Relaxed structures: GaAs/Al0.0625Ga0.9375As0.75P0.25 on GaAs(001)

Each layer is strained to the substrate's lattice, and an alloy is one quasirandom cell.

A superlattice of the two layers (Al2As43Ga46P5), relaxed in r2SCAN:
96
Lattice="7.9917 0 0 0 7.9917 0 0 0 33.5976" pbc="T T T"
Ga 0.008 0 0.716
Ga 3.987 0.004 0.709
Ga 3.998 3.991 0.731
Ga 7.989 3.995 0.739
As 1.999 0.002 2.135
As 5.992 0.002 2.119
As 1.999 3.994 2.141
As 5.992 3.994 2.143
Ga 1.998 1.997 3.549
Ga 5.993 1.994 3.545
Ga 1.999 5.995 3.545
Ga 5.992 5.999 3.541
As 3.997 1.996 4.956
As 7.99 1.996 4.955
As 3.997 5.996 4.955
As 7.99 5.996 4.952
Ga 0 0 6.365
Ga 3.996 0 6.366
Ga 3.997 3.996 6.363
Ga 7.991 3.997 6.362
As 1.997 0 7.775
As 5.994 0 7.775
As 1.998 3.997 7.775
As 5.994 3.997 7.775
Ga 1.998 1.997 9.186
Ga 5.994 1.998 9.185
Ga 1.998 5.995 9.187
Ga 5.994 5.995 9.186
As 3.997 1.997 10.596
As 7.991 1.997 10.598
As 3.997 5.996 10.597
As 7.991 5.996 10.597
Ga 3.999 0.001 12.011
Ga 7.989 0 12.011
Ga 0.001 3.997 12.006
Ga 3.996 3.996 12.004
As 1.998 0.001 13.416
As 5.994 0.001 13.433
As 2 3.996 13.413
As 5.993 3.995 13.412
Ga 1.998 2 14.824
Ga 5.995 2.011 14.837
Ga 2.001 5.992 14.822
Ga 5.991 5.981 14.832
As 0.006 2.006 16.242
As 3.99 2.006 16.24
As 0.005 5.986 16.24
As 3.991 5.986 16.242
Ga 3.997 0.002 17.639
Al 7.99 0 17.633
Ga 0.042 3.997 17.668
Ga 3.953 3.995 17.668
As 1.997 0.002 19.029
P 2 3.995 19.027
As 5.991 3.994 19.047
As 5.995 0.001 19.051
Ga 2.004 2.044 20.395
Ga 2.001 5.948 20.389
Ga 5.989 2.001 20.464
Ga 5.99 5.99 20.459
As 0.026 2.007 21.83
As 0.025 5.985 21.826
As 3.97 5.986 21.834
As 3.971 2.006 21.852
Ga 0.057 -0.001 23.226
Ga 0.05 3.997 23.244
Ga 3.945 4.006 23.259
Ga 3.939 7.982 23.25
P 1.99 4.004 24.608
As 6.001 4.003 24.601
P 1.987 7.984 24.605
As 6.004 7.984 24.6
Ga 1.994 1.999 25.906
Ga 1.955 5.994 25.942
Ga 5.999 2.005 25.991
Ga 6.041 5.986 26.02
As 3.971 2.002 27.349
P 0.026 5.986 27.348
As 3.974 5.988 27.345
As 0.027 2.004 27.357
Ga 0.055 4.042 28.732
Al 0.014 7.944 28.695
Ga 3.981 7.987 28.741
Ga 3.939 3.998 28.763
P 1.99 4.005 30.125
As 6 4.004 30.102
As 1.985 7.983 30.134
As 6.005 7.981 30.106
Ga 1.987 2.046 31.483
Ga 6.002 2 31.503
Ga 1.998 5.945 31.5
Ga 5.991 5.989 31.523
As 0.004 2.008 32.915
As 3.99 2.008 32.896
As 0.004 5.983 32.918
As 3.99 5.982 32.918
